Relaxed point defects in InP (P63mc)

Each is one defect in a periodic cell, named by the atoms that it adds and removes. Nearby atoms may have rearranged, and its site needn't be the most stable one. Unless it was free, the lattice is the bulk crystal's, which may come from another functional.

One interstitial Ca atom (CaIn24P24, charge +2), relaxed in r2SCAN+rVV10:
49
Lattice="8.3101 0 -6.8196 -4.1551 7.1968 -6.8196 4.1551 7.1968 6.8196" pbc="T T T"
Ca 4.159 7.196 -12.467
P 4.181 4.763 -7.673
P 2.025 8.364 -7.676
P 6.221 8.432 -7.674
In 2.131 5.986 -6.822
In 6.183 6.044 -6.819
In 4.105 9.521 -6.819
In -0.034 9.593 -6.791
In 8.311 9.595 -6.789
P 8.317 2.434 -4.299
P -2.038 6.001 -4.299
P 2.111 6.035 -4.287
P 6.216 6.017 -4.284
P 4.181 9.574 -4.285
P 6.226 13.183 -4.295
P 4.131 2.434 -4.246
P 0.053 9.63 -4.245
P 8.33 9.56 -4.243
In 0.073 4.811 -3.458
In 8.294 4.852 -3.451
In 4.144 11.954 -3.457
In 2.092 1.211 -3.366
In 6.174 1.245 -3.379
In 4.161 4.825 -3.391
In 2.113 8.41 -3.389
In 6.245 8.394 -3.388
In 10.411 8.395 -3.365
In -1.994 8.452 -3.378
In 8.337 11.922 -3.377
In 0.021 12.012 -3.364
P 8.12 4.692 -0.914
P -0.004 4.99 -0.917
P 4.314 11.879 -0.919
P 2.028 1.172 -0.798
P 4.101 4.784 -0.845
P 2.08 8.428 -0.841
P 6.248 8.356 -0.841
P 10.411 8.363 -0.793
P -0.011 12.025 -0.791
In -0.02 2.673 -0.127
In 10.134 5.839 -0.114
In 2.311 13.042 -0.129
In 6.144 5.984 0.042
In 2.1 6.051 0.041
In 4.18 9.521 0.044
In 8.302 9.563 0.028
P 2.098 6.001 2.59
P 6.242 6.014 2.592
P 4.167 9.599 2.593

One interstitial Ca atom (CaIn24P24), relaxed in r2SCAN+rVV10:
49
Lattice="8.3101 0 -6.8196 -4.1551 7.1968 -6.8196 4.1551 7.1968 6.8196" pbc="T T T"
Ca 4.128 7.194 -9.295
P 4.129 4.797 -7.82
P 2.078 8.389 -7.797
P 6.219 8.37 -7.798
In 8.295 2.38 -6.786
In -2.077 5.991 -6.757
In 2.047 5.975 -6.813
In 6.226 5.959 -6.824
In 4.146 9.608 -6.826
In 6.219 13.176 -6.791
P 3.743 2.673 -4.444
P 8.35 9.12 -4.429
P 0.363 9.791 -4.398
P 6.238 5.911 -4.281
P 2.022 6.096 -4.275
P 4.281 9.666 -4.291
P 6.333 13.27 -4.259
P 8.32 2.327 -4.238
P -2.136 6.022 -4.207
In 5.828 1.439 -3.712
In -1.725 8.597 -3.659
In 8.277 11.541 -3.714
In 1.995 1.235 -3.36
In 8.351 4.744 -3.414
In -0.023 4.837 -3.39
In 4.089 4.924 -3.419
In 6.207 8.29 -3.434
In 2.237 8.451 -3.424
In 0.139 12.059 -3.353
In 4.257 12.063 -3.405
P 4.148 4.836 -0.885
P 8.3 4.805 -0.857
P 2.112 8.363 -0.896
P 6.167 8.374 -0.899
P 2.093 1.203 -0.812
P 0.008 4.779 -0.835
P 10.345 8.394 -0.81
P 0.002 11.969 -0.805
P 4.132 11.977 -0.844
In 4.212 2.44 -0.085
In 0.008 9.509 -0.104
In 8.21 9.619 -0.113
In 2.068 5.991 0.037
In 6.227 5.999 0.012
In 4.138 9.588 0.041
P 2.163 5.905 2.585
P 6.326 6.078 2.563
P 4.084 9.619 2.592
In 2.135 8.275 3.471

One interstitial Ca atom (CaIn24P24, charge +1, atomic moments summing to 0.5 μB), relaxed in r2SCAN+rVV10:
49
Lattice="8.3101 0 -6.8196 -4.1551 7.1968 -6.8196 4.1551 7.1968 6.8196" pbc="T T T"
Ca 4.145 7.192 -9.208
P 4.137 4.78 -7.772
P 2.066 8.396 -7.761
P 6.237 8.383 -7.765
In 8.3 2.38 -6.798
In -2.091 5.988 -6.788
In 2.02 5.961 -6.821
In 6.259 5.951 -6.821
In 4.149 9.638 -6.824
In 6.222 13.184 -6.799
P 3.884 2.58 -4.396
P 8.344 9.277 -4.391
P 0.272 9.752 -4.381
P 6.246 5.936 -4.289
P 2.033 6.062 -4.289
P 4.246 9.647 -4.295
P 8.33 2.343 -4.238
P -2.121 6.022 -4.225
P 6.306 13.248 -4.248
In 5.927 1.401 -3.619
In -1.764 8.566 -3.601
In 8.302 11.632 -3.621
In -0.016 4.817 -3.407
In 8.345 4.764 -3.413
In 4.11 4.898 -3.438
In 6.214 8.318 -3.441
In 2.202 8.431 -3.44
In 4.211 12.047 -3.413
P 0.014 4.769 -0.857
P 4.152 4.826 -0.904
P 8.301 4.819 -0.863
P 2.1 8.361 -0.907
P 6.181 8.38 -0.905
P 4.117 11.972 -0.86
P 2.08 1.193 -0.838
P 10.366 8.39 -0.834
P -0.008 11.981 -0.834
In 4.165 2.438 -0.083
In 0.03 9.547 -0.092
In 8.24 9.576 -0.094
In 2.075 5.983 0.002
In 6.219 6 -0.006
In 4.133 9.58 0.006
P 6.293 6.06 2.542
P 2.128 5.936 2.55
P 4.105 9.616 2.556
In 4.245 4.869 3.436
In 2.135 8.304 3.44
In 6.16 8.421 3.432
